Relaxed surfaces of CuInMo2O8 (C2/c)

Miller indices refer to the conventional cell with roughly a = 9.5 Å, b = 11.5 Å, c = 5.0 Å, beta = 91.4°. A slab's termination, or an adsorbate's site, needn't be the most stable one. Unless it was free, the lattice is the bulk crystal's, which may come from another functional.

A (110) slab (4 Cu, 4 In, 8 Mo and 32 O atoms), relaxed in r2SCAN:
48
Lattice="4.9392 0 0 0.0862 7.5162 0 0 0 30.1457" pbc="T T F"
O 0.788 6.416 7.097
O 2.875 0.05 8.315
Mo 1.469 6.662 8.604
O 0.543 1.085 9.002
O 2.143 4.898 9.014
In 1.42 2.92 9.193
O 3.313 2.332 9.795
O 4.834 6.436 9.831
Mo 3.851 0.609 10.241
Cu 3.834 4.708 10.253
O 2.432 7.361 10.804
O 0.522 3.716 10.957
O 4.631 0.933 11.846
O 2.874 4.762 12.069
Cu 1.419 7.451 12.531
Mo 1.359 3.812 12.562
O 2.078 2.182 12.74
O 0.406 5.699 12.841
O 3.074 7.046 13.648
O 4.756 3.461 13.677
In 3.815 1.59 13.841
Mo 3.825 5.432 13.864
O 2.267 4.389 14.416
O 0.59 0.58 14.629
O 4.521 5.487 15.516
O 2.845 1.678 15.73
Mo 1.286 0.635 16.282
In 1.296 4.477 16.304
O 0.356 2.606 16.469
O 2.124 6.538 16.497
O 4.706 0.368 17.305
O 3.033 3.885 17.405
Mo 3.753 2.255 17.583
Cu 3.779 6.132 17.614
O 2.238 1.305 18.077
O 0.48 5.134 18.3
O 4.589 2.351 19.189
O 2.766 6.222 19.342
Cu 1.278 1.36 19.893
Mo 1.26 5.458 19.905
O 0.364 7.148 20.315
O 1.799 3.735 20.351
In 3.691 3.147 20.952
O 2.968 1.169 21.132
O 4.569 4.982 21.144
Mo 3.729 6.921 21.542
O 2.236 6.017 21.831
O 4.41 7.167 23.049

A (010) slab (6 Cu, 6 In, 12 Mo and 48 O atoms), relaxed in r2SCAN with the first 32 atoms held:
72
Lattice="4.9392 0 0 0.1724 9.55 0 0 0 30.8088" pbc="T T F"
O 4.688 1.388 11.91
O 2.814 3.439 11.901
O 4.767 6.111 11.901
O 2.893 8.162 11.91
O 2.218 1.388 13.095
O 0.345 3.439 13.103
O 2.297 6.111 13.103
O 0.424 8.162 13.095
Mo 3.756 2.482 13.562
Mo 3.825 7.068 13.562
In 1.235 0 14.331
Cu 1.321 4.775 14.307
O 4.457 1.239 14.65
O 2.992 3.652 14.687
O 4.589 5.898 14.687
O 3.124 8.311 14.65
O 2.033 1.123 16.122
O 0.609 8.427 16.122
O 0.568 3.536 16.159
O 2.074 6.014 16.159
Cu 3.704 0 16.501
In 3.791 4.775 16.478
Mo 1.269 2.293 17.246
Mo 1.373 7.257 17.246
O 4.681 1.336 17.706
O 2.807 3.387 17.714
O 4.774 6.163 17.714
O 2.9 8.214 17.706
O 2.211 1.336 18.908
O 0.337 3.387 18.899
O 2.305 6.163 18.899
O 0.431 8.214 18.908
O 3.123 1.781 6.504
O 4.458 7.769 6.504
O 0.409 3.4 7.203
O 2.233 6.15 7.203
Mo 3.998 2.4 7.802
Mo 3.583 7.15 7.802
In 1.321 4.775 8.513
Cu 1.235 0 8.714
O 4.606 1.018 8.846
O 2.976 3.52 8.774
O 4.606 6.03 8.774
O 2.975 8.532 8.846
O 0.493 3.636 10.291
O 2.149 5.914 10.291
O 2.021 1.271 10.368
O 0.621 8.279 10.368
In 3.704 0 10.656
Cu 3.791 4.775 10.723
Mo 1.279 2.496 11.447
Mo 1.363 7.054 11.447
Mo 3.747 2.279 19.362
Mo 3.835 7.271 19.362
Cu 1.235 0 20.086
In 1.321 4.775 20.153
O 3.004 3.504 20.441
O 4.577 6.046 20.441
O 4.533 1.139 20.518
O 3.048 8.411 20.518
O 2.05 1.255 22.034
O 0.419 3.757 21.962
O 2.223 5.793 21.962
O 0.592 8.295 22.034
Cu 3.791 4.775 22.095
In 3.704 0 22.296
Mo 1.028 2.375 23.006
Mo 1.614 7.175 23.006
O 4.617 1.375 23.606
O 2.964 8.175 23.606
O 1.903 2.994 24.305
O 0.739 6.556 24.305
